Relaxed structures from a DFT study of Si on Al's site at the threading edge (a-type) dislocation in AlN (P63mc)

They can include metastable forms and reference structures, such as a clean host or a free molecule. Learned potentials proposed many of the starting structures, and made any amorphous part.

The defect in the dipole's cell (Al339N340Si, charge +1), relaxed in r2SCAN:
680
Lattice="26.4386 0 -0.0002 1.6211 26.9622 -0.0001 0 0 9.9566" pbc="T T T"
Al 7.476 16.97 0.005
Al 10.475 16.971 0.005
Al 20.937 19.043 -0.001
Al 23.45 19.02 0.002
Al 5.88 19.652 0.006
Si 8.975 19.675 0.005
Al 12.065 19.662 0.005
Al 20.378 21.891 0.013
Al 23.942 21.864 0.008
Al 7.354 22.312 0.001
Al 10.597 22.324 0.001
N 8.981 9.063 1.821
N 22.189 16.232 1.839
N 8.975 19.676 1.782
N 18.919 0.206 1.898
N 22.188 0.179 1.897
N 15.622 0.342 1.899
N 25.483 0.262 1.897
N 2.371 0.418 1.897
N 12.297 0.535 1.899
N 5.698 0.585 1.899
N 8.996 0.646 1.901
N 20.569 2.832 1.893
N 23.81 2.844 1.893
N 0.643 2.939 1.894
N 17.323 2.904 1.895
N 3.96 3.102 1.897
N 14.032 3.059 1.898
N 7.324 3.301 1.901
N 10.679 3.278 1.901
N 19.006 5.522 1.89
N 22.19 5.487 1.888
N 25.382 5.532 1.89
N 15.801 5.635 1.896
N 2.169 5.655 1.896
N 12.526 5.843 1.904
N 5.465 5.871 1.904
N 8.981 6.247 1.93
N 20.658 8.19 1.88
N 23.725 8.191 1.88
N 17.612 8.285 1.881
N 26.779 8.29 1.881
N 3.335 8.479 1.878
N 14.624 8.465 1.88
N 11.751 8.739 1.857
N 6.205 8.766 1.855
N 22.191 10.885 1.871
N 19.208 10.955 1.873
N 25.176 10.952 1.872
N 1.681 11.144 1.876
N 16.269 11.143 1.877
N 4.585 11.391 1.872
N 13.366 11.379 1.873
N 7.483 11.631 1.859
N 10.476 11.624 1.86
N 20.715 13.609 1.862
N 23.665 13.603 1.861
N 17.805 13.818 1.873
N 26.579 13.808 1.872
N 3.051 14.047 1.877
N 14.896 14.047 1.878
N 5.983 14.254 1.874
N 8.978 14.321 1.874
N 11.97 14.251 1.874
N 19.33 16.474 1.865
N 25.051 16.454 1.864
N 1.51 16.707 1.877
N 16.431 16.719 1.878
N 4.461 16.896 1.883
N 13.485 16.901 1.883
N 7.467 16.994 1.882
N 10.484 16.996 1.882
N 20.905 19.132 1.854
N 23.48 19.116 1.853
N 18.072 19.375 1.875
N 26.3 19.352 1.874
N 2.839 19.523 1.882
N 15.097 19.542 1.882
N 5.894 19.637 1.886
N 12.052 19.648 1.887
N 23.933 21.834 1.905
N 20.396 21.856 1.905
N 27.32 22.047 1.898
N 17.03 22.087 1.899
N 4.156 22.208 1.896
N 13.778 22.244 1.897
N 7.376 22.298 1.894
N 10.573 22.312 1.894
N 22.169 24.471 1.902
N 25.496 24.54 1.902
N 18.843 24.587 1.902
N 2.4 24.715 1.898
N 15.513 24.788 1.899
N 5.71 24.868 1.896
N 12.229 24.922 1.897
N 8.976 24.951 1.9
Al 22.188 20.66 2.373
Al 18.934 2.015 2.473
Al 22.189 1.986 2.473
Al 15.653 2.15 2.474
Al 25.46 2.064 2.473
Al 2.33 2.216 2.474
Al 12.327 2.348 2.475
Al 5.669 2.395 2.475
Al 8.998 2.468 2.475
Al 20.59 4.631 2.474
Al 23.793 4.643 2.474
Al 0.58 4.734 2.476
Al 17.381 4.703 2.475
Al 3.854 4.894 2.478
Al 14.13 4.856 2.478
Al 7.223 5.1 2.495
Al 10.79 5.072 2.501
Al 19.105 7.318 2.477
Al 22.191 7.283 2.476
Al 25.283 7.327 2.477
Al 1.909 7.447 2.481
Al 16.05 7.43 2.48
Al 4.901 7.637 2.483
Al 13.061 7.614 2.483
Al 7.718 7.94 2.491
Al 10.229 7.918 2.488
Al 20.681 9.979 2.475
Al 23.702 9.98 2.475
Al 17.685 10.079 2.477
Al 26.703 10.083 2.477
Al 3.215 10.276 2.477
Al 14.739 10.265 2.477
Al 6.113 10.537 2.474
Al 11.84 10.517 2.474
Al 8.978 10.76 2.473
Al 19.209 12.736 2.474
Al 22.189 12.661 2.472
Al 25.173 12.733 2.474
Al 1.663 12.938 2.475
Al 16.285 12.939 2.475
Al 4.574 13.175 2.477
Al 13.375 13.166 2.477
Al 7.494 13.377 2.481
Al 10.46 13.372 2.481
Al 20.702 15.37 2.47
Al 23.673 15.363 2.47
Al 17.813 15.609 2.473
Al 26.569 15.596 2.473
Al 3.035 15.836 2.478
Al 14.91 15.839 2.478
Al 5.98 16.02 2.486
Al 11.969 16.018 2.486
Al 8.976 16.081 2.491
Al 22.187 17.961 2.451
Al 24.958 18.234 2.465
Al 19.42 18.26 2.465
Al 1.399 18.499 2.476
Al 16.537 18.514 2.476
Al 4.387 18.677 2.483
Al 13.556 18.684 2.483
Al 7.427 18.763 2.475
Al 10.522 18.765 2.475
Al 18.629 21.114 2.451
Al 25.716 21.083 2.45
Al 2.567 21.296 2.47
Al 15.358 21.319 2.471
Al 5.782 21.422 2.484
Al 12.163 21.434 2.484
Al 8.977 21.481 2.469
Al 23.843 23.636 2.464
Al 20.488 23.657 2.464
Al 27.208 23.833 2.471
Al 17.135 23.879 2.471
Al 4.085 23.999 2.474
Al 13.845 24.04 2.475
Al 7.356 24.1 2.479
Al 10.598 24.116 2.479
Al 22.17 26.293 2.47
Al 25.468 26.35 2.471
Al 18.871 26.4 2.471
Al 2.357 26.511 2.473
Al 15.548 26.593 2.473
Al 5.683 26.671 2.473
Al 12.249 26.732 2.474
Al 8.977 26.761 2.475
N 7.687 7.848 4.342
N 10.261 7.832 4.343
N 8.977 10.734 4.331
N 20.689 15.341 4.345
N 23.684 15.334 4.344
N 22.186 17.901 4.309
N 19.414 18.226 4.346
N 24.964 18.198 4.344
N 18.932 2.034 4.384
N 22.19 2.005 4.383
N 25.463 2.087 4.383
N 2.333 2.243 4.385
N 15.648 2.172 4.386
N 5.673 2.419 4.39
N 12.319 2.372 4.391
N 8.997 2.488 4.391
N 20.591 4.643 4.378
N 17.383 4.716 4.38
N 23.793 4.656 4.378
N 0.577 4.751 4.38
N 3.85 4.914 4.385
N 14.132 4.874 4.386
N 7.235 5.128 4.393
N 10.766 5.107 4.393
N 19.109 7.316 4.369
N 22.192 7.283 4.369
N 25.279 7.327 4.369
N 1.895 7.439 4.368
N 16.063 7.42 4.369
N 4.869 7.611 4.362
N 13.092 7.588 4.364
N 20.678 9.97 4.363
N 23.704 9.972 4.363
N 17.677 10.064 4.365
N 26.71 10.069 4.364
N 14.732 10.245 4.366
N 3.221 10.257 4.365
N 6.117 10.511 4.355
N 11.835 10.491 4.357
N 22.189 12.646 4.356
N 19.194 12.717 4.358
N 25.187 12.714 4.358
N 1.68 12.919 4.364
N 16.268 12.919 4.365
N 13.358 13.148 4.366
N 4.591 13.158 4.365
N 7.502 13.363 4.357
N 10.451 13.358 4.357
N 17.798 15.587 4.361
N 26.584 15.574 4.36
N 3.05 15.821 4.368
N 14.894 15.822 4.369
N 5.995 16.015 4.371
N 11.954 16.013 4.371
N 8.976 16.081 4.374
N 1.398 18.485 4.37
N 16.538 18.499 4.371
N 4.395 18.675 4.378
N 13.547 18.679 4.379
N 7.451 18.776 4.362
N 10.499 18.777 4.361
N 22.183 20.717 4.42
N 18.636 21.12 4.395
N 25.705 21.091 4.395
N 2.564 21.306 4.389
N 15.36 21.326 4.389
N 5.789 21.428 4.391
N 12.156 21.438 4.391
N 8.977 21.461 4.367
N 20.485 23.683 4.39
N 23.844 23.66 4.391
N 17.13 23.901 4.389
N 27.211 23.858 4.387
N 4.09 24.019 4.387
N 7.361 24.108 4.388
N 10.595 24.121 4.388
N 13.84 24.055 4.388
N 22.169 26.313 4.389
N 18.865 26.423 4.388
N 25.471 26.374 4.387
N 2.363 26.539 4.386
N 15.54 26.617 4.388
N 5.689 26.694 4.387
N 8.979 26.778 4.388
N 12.244 26.75 4.388
Al 12.54 5.849 4.939
Al 5.448 5.88 4.938
Al 8.978 6.302 4.861
Al 8.979 9.001 4.941
Al 18.917 0.232 4.962
Al 22.189 0.205 4.962
Al 25.483 0.294 4.962
Al 15.619 0.371 4.961
Al 2.37 0.453 4.962
Al 5.698 0.615 4.961
Al 12.296 0.564 4.961
Al 8.997 0.672 4.96
Al 17.323 2.925 4.96
Al 20.569 2.852 4.961
Al 23.81 2.867 4.96
Al 0.641 2.966 4.96
Al 3.957 3.131 4.958
Al 14.033 3.084 4.958
Al 7.323 3.329 4.952
Al 10.679 3.307 4.952
Al 19.011 5.531 4.959
Al 22.19 5.498 4.959
Al 25.377 5.544 4.958
Al 15.813 5.644 4.955
Al 2.156 5.667 4.954
Al 20.659 8.187 4.962
Al 23.724 8.189 4.962
Al 17.616 8.276 4.963
Al 26.774 8.283 4.963
Al 14.632 8.447 4.964
Al 3.327 8.462 4.963
Al 6.208 8.727 4.955
Al 11.748 8.701 4.956
Al 19.202 10.939 4.964
Al 22.191 10.873 4.963
Al 25.182 10.938 4.964
Al 1.689 11.123 4.964
Al 16.261 11.12 4.964
Al 4.595 11.364 4.964
Al 13.356 11.351 4.964
Al 7.493 11.597 4.963
Al 10.465 11.59 4.963
Al 20.708 13.587 4.963
Al 23.671 13.582 4.964
Al 17.794 13.793 4.963
Al 26.59 13.785 4.963
Al 3.062 14.021 4.966
Al 14.885 14.02 4.966
Al 5.992 14.227 4.97
Al 11.96 14.223 4.97
Al 8.978 14.296 4.969
Al 22.189 16.2 4.959
Al 19.328 16.443 4.961
Al 25.052 16.423 4.961
Al 1.511 16.685 4.967
Al 16.43 16.696 4.967
Al 4.459 16.877 4.972
Al 13.486 16.881 4.972
Al 7.464 16.981 4.973
Al 10.486 16.982 4.973
Al 20.938 19.043 4.977
Al 23.449 19.02 4.98
Al 18.106 19.349 4.973
Al 26.264 19.326 4.973
Al 2.817 19.516 4.975
Al 15.118 19.532 4.975
Al 5.884 19.635 4.974
Al 12.062 19.645 4.973
Al 8.975 19.679 4.969
Al 20.379 21.891 4.992
Al 23.942 21.864 4.986
Al 17.039 22.107 4.97
Al 27.309 22.07 4.97
Al 4.143 22.23 4.971
Al 7.373 22.319 4.969
Al 10.577 22.331 4.969
Al 13.791 22.262 4.97
Al 22.168 24.497 4.964
Al 18.84 24.615 4.965
Al 25.497 24.57 4.965
Al 2.397 24.747 4.966
Al 15.516 24.815 4.965
Al 5.705 24.899 4.967
Al 12.234 24.948 4.966
Al 8.977 24.98 4.966
N 11.75 8.739 6.836
N 6.205 8.766 6.833
N 8.981 9.062 6.799
N 22.191 10.885 6.849
N 7.483 11.631 6.838
N 10.476 11.624 6.838
N 20.716 13.609 6.84
N 23.665 13.603 6.84
N 22.189 16.232 6.817
N 19.331 16.474 6.844
N 25.051 16.454 6.842
N 20.905 19.132 6.832
N 23.48 19.116 6.832
N 18.919 0.206 6.876
N 22.188 0.179 6.875
N 15.622 0.342 6.877
N 25.483 0.262 6.875
N 2.372 0.418 6.876
N 12.296 0.535 6.878
N 5.698 0.585 6.877
N 8.996 0.646 6.879
N 20.569 2.832 6.871
N 23.81 2.844 6.871
N 0.643 2.939 6.873
N 17.322 2.904 6.873
N 3.96 3.102 6.875
N 14.032 3.058 6.876
N 7.324 3.301 6.879
N 10.679 3.278 6.879
N 19.006 5.522 6.868
N 22.19 5.487 6.866
N 25.382 5.531 6.868
N 15.801 5.635 6.874
N 2.169 5.655 6.874
N 12.526 5.843 6.883
N 5.465 5.871 6.883
N 8.981 6.247 6.909
N 20.658 8.19 6.858
N 23.725 8.191 6.858
N 17.612 8.285 6.86
N 26.779 8.29 6.859
N 3.335 8.479 6.857
N 14.624 8.465 6.858
N 19.208 10.955 6.851
N 25.176 10.952 6.851
N 1.681 11.144 6.854
N 16.269 11.143 6.855
N 4.585 11.391 6.851
N 13.366 11.379 6.852
N 17.805 13.818 6.852
N 26.579 13.808 6.851
N 3.051 14.046 6.855
N 14.896 14.046 6.856
N 5.983 14.254 6.855
N 8.978 14.321 6.853
N 11.97 14.251 6.855
N 1.51 16.707 6.856
N 16.431 16.719 6.857
N 4.46 16.895 6.859
N 13.486 16.9 6.86
N 7.465 17.003 6.869
N 10.486 17.005 6.869
N 18.072 19.375 6.854
N 26.3 19.352 6.853
N 2.84 19.523 6.863
N 15.096 19.542 6.864
N 5.9 19.632 6.873
N 12.045 19.643 6.873
N 8.975 19.677 6.854
N 23.934 21.834 6.884
N 20.396 21.856 6.883
N 27.321 22.047 6.877
N 17.03 22.087 6.878
N 4.156 22.208 6.874
N 13.778 22.244 6.875
N 7.385 22.296 6.881
N 10.564 22.31 6.881
N 22.169 24.471 6.881
N 25.496 24.54 6.88
N 18.843 24.587 6.881
N 2.401 24.714 6.876
N 15.513 24.787 6.878
N 5.711 24.867 6.877
N 12.228 24.922 6.879
N 8.976 24.953 6.876
Al 22.189 12.661 7.45
Al 20.702 15.37 7.448
Al 23.673 15.363 7.448
Al 22.187 17.96 7.429
Al 24.958 18.234 7.444
Al 19.419 18.26 7.444
Al 7.452 18.779 7.445
Al 10.498 18.781 7.445
Al 22.188 20.66 7.351
Al 18.629 21.114 7.43
Al 25.716 21.083 7.429
Al 2.568 21.296 7.448
Al 15.357 21.319 7.448
Al 8.977 21.451 7.44
Al 23.843 23.636 7.442
Al 20.488 23.657 7.442
Al 27.208 23.833 7.449
Al 17.134 23.879 7.449
Al 22.17 26.293 7.448
Al 25.468 26.35 7.45
Al 18.871 26.4 7.449
Al 18.934 2.015 7.451
Al 22.189 1.986 7.451
Al 15.653 2.149 7.452
Al 25.46 2.064 7.452
Al 2.33 2.216 7.453
Al 12.327 2.348 7.453
Al 5.669 2.395 7.453
Al 8.998 2.468 7.453
Al 20.59 4.631 7.452
Al 23.793 4.643 7.453
Al 0.58 4.734 7.454
Al 17.381 4.703 7.454
Al 3.854 4.894 7.457
Al 14.13 4.856 7.457
Al 7.223 5.1 7.474
Al 10.79 5.072 7.48
Al 19.105 7.318 7.456
Al 22.192 7.283 7.454
Al 25.283 7.327 7.456
Al 1.909 7.447 7.459
Al 16.05 7.43 7.459
Al 4.902 7.637 7.461
Al 13.061 7.614 7.462
Al 7.718 7.94 7.469
Al 10.229 7.918 7.467
Al 20.681 9.979 7.453
Al 23.702 9.98 7.453
Al 17.685 10.079 7.455
Al 26.703 10.083 7.455
Al 3.215 10.276 7.455
Al 14.739 10.265 7.455
Al 6.113 10.537 7.453
Al 11.84 10.517 7.452
Al 8.978 10.76 7.451
Al 19.209 12.736 7.452
Al 25.173 12.732 7.452
Al 1.663 12.938 7.453
Al 16.285 12.939 7.453
Al 4.574 13.175 7.455
Al 13.375 13.167 7.455
Al 7.494 13.377 7.459
Al 10.46 13.372 7.459
Al 17.813 15.609 7.451
Al 26.569 15.596 7.451
Al 3.035 15.836 7.455
Al 14.91 15.839 7.455
Al 5.981 16.024 7.458
Al 11.968 16.022 7.458
Al 8.976 16.084 7.459
Al 1.4 18.498 7.454
Al 16.536 18.514 7.454
Al 4.391 18.676 7.455
Al 13.551 18.682 7.455
Al 5.785 21.421 7.451
Al 12.16 21.433 7.451
Al 4.085 23.998 7.452
Al 13.844 24.039 7.452
Al 7.36 24.097 7.451
Al 10.594 24.112 7.452
Al 2.357 26.511 7.452
Al 15.548 26.593 7.451
Al 5.684 26.67 7.451
Al 12.248 26.732 7.452
Al 8.977 26.761 7.452
N 19.109 7.316 9.348
N 22.192 7.283 9.347
N 25.279 7.327 9.347
N 1.895 7.439 9.346
N 16.063 7.42 9.347
N 4.87 7.611 9.341
N 13.091 7.588 9.342
N 7.687 7.848 9.321
N 10.261 7.832 9.321
N 20.678 9.97 9.341
N 23.704 9.972 9.341
N 17.677 10.064 9.343
N 26.71 10.069 9.342
N 14.732 10.246 9.345
N 3.222 10.258 9.344
N 6.118 10.512 9.333
N 11.835 10.492 9.335
N 8.977 10.735 9.309
N 22.189 12.646 9.334
N 19.194 12.717 9.337
N 25.187 12.714 9.336
N 1.681 12.919 9.343
N 16.267 12.919 9.343
N 4.592 13.161 9.343
N 13.357 13.151 9.344
N 7.502 13.366 9.335
N 10.451 13.36 9.335
N 20.689 15.341 9.323
N 23.685 15.334 9.323
N 17.796 15.587 9.339
N 26.586 15.575 9.338
N 3.054 15.822 9.347
N 14.891 15.824 9.348
N 6.002 16.03 9.347
N 11.947 16.027 9.347
N 8.976 16.082 9.345
N 22.186 17.902 9.287
N 19.412 18.226 9.324
N 24.966 18.198 9.322
N 1.404 18.484 9.348
N 16.531 18.498 9.349
N 18.932 2.034 9.362
N 22.191 2.005 9.361
N 25.463 2.087 9.361
N 2.334 2.242 9.363
N 15.648 2.171 9.365
N 5.674 2.418 9.368
N 12.318 2.371 9.369
N 8.996 2.487 9.369
N 20.591 4.643 9.356
N 17.383 4.716 9.359
N 23.793 4.656 9.356
N 0.578 4.751 9.358
N 3.85 4.914 9.363
N 14.131 4.873 9.364
N 7.235 5.128 9.371
N 10.766 5.106 9.371
N 4.416 18.674 9.354
N 13.526 18.679 9.354
N 7.533 18.827 9.389
N 10.417 18.828 9.389
N 22.183 20.717 9.398
N 18.634 21.12 9.373
N 25.707 21.091 9.373
N 2.566 21.305 9.367
N 15.358 21.325 9.367
N 5.789 21.427 9.362
N 8.977 21.356 9.395
N 12.157 21.437 9.362
N 20.485 23.683 9.369
N 23.844 23.66 9.369
N 17.129 23.9 9.367
N 27.211 23.857 9.366
N 4.092 24.018 9.365
N 7.372 24.091 9.364
N 10.584 24.104 9.364
N 13.838 24.054 9.366
N 22.169 26.313 9.367
N 18.865 26.422 9.367
N 25.472 26.374 9.366
N 2.363 26.538 9.364
N 15.539 26.616 9.367
N 5.693 26.689 9.365
N 12.241 26.746 9.366
N 8.979 26.774 9.366
Al 8.978 6.302 9.839
Al 18.917 0.232 9.94
Al 22.189 0.205 9.94
Al 25.484 0.293 9.94
Al 15.619 0.371 9.94
Al 2.372 0.451 9.94
Al 5.699 0.614 9.94
Al 12.295 0.562 9.939
Al 8.996 0.671 9.939
Al 17.323 2.925 9.938
Al 20.569 2.852 9.939
Al 23.81 2.867 9.938
Al 0.642 2.966 9.938
Al 3.958 3.131 9.936
Al 14.032 3.083 9.936
Al 7.323 3.329 9.931
Al 10.678 3.307 9.931
Al 19.011 5.531 9.937
Al 22.19 5.498 9.938
Al 25.377 5.544 9.936
Al 15.812 5.644 9.934
Al 2.157 5.667 9.933
Al 12.539 5.849 9.918
Al 5.448 5.88 9.916
Al 20.659 8.187 9.94
Al 23.724 8.189 9.94
Al 17.616 8.276 9.941
Al 26.775 8.283 9.941
Al 14.631 8.447 9.942
Al 3.327 8.463 9.942
Al 6.208 8.727 9.933
Al 11.748 8.702 9.934
Al 8.979 9.002 9.919
Al 19.202 10.939 9.942
Al 22.191 10.873 9.942
Al 25.182 10.938 9.942
Al 1.689 11.123 9.942
Al 16.26 11.12 9.942
Al 4.596 11.365 9.942
Al 13.356 11.352 9.942
Al 7.492 11.598 9.941
Al 10.466 11.591 9.941
Al 20.708 13.587 9.942
Al 23.672 13.582 9.942
Al 17.793 13.793 9.941
Al 26.59 13.785 9.941
Al 3.062 14.022 9.945
Al 14.884 14.021 9.945
Al 5.993 14.231 9.946
Al 11.959 14.227 9.946
Al 8.978 14.294 9.948
Al 22.189 16.2 9.937
Al 19.327 16.443 9.939
Al 25.053 16.423 9.94
Al 1.512 16.684 9.946
Al 16.429 16.695 9.946
Al 17.039 22.106 9.948
Al 27.31 22.069 9.948
Al 4.14 22.231 9.949
Al 13.793 22.263 9.949
Al 22.168 24.497 9.943
Al 18.839 24.615 9.943
Al 25.497 24.57 9.943
Al 2.397 24.747 9.944
Al 15.515 24.815 9.943
Al 5.708 24.895 9.944
Al 12.231 24.944 9.943
Al 8.977 24.977 9.948
Al 4.462 16.878 9.954
Al 13.484 16.881 9.954
Al 18.103 19.348 9.951
Al 26.267 19.326 9.951
Al 2.824 19.515 9.951
Al 15.112 19.532 9.951
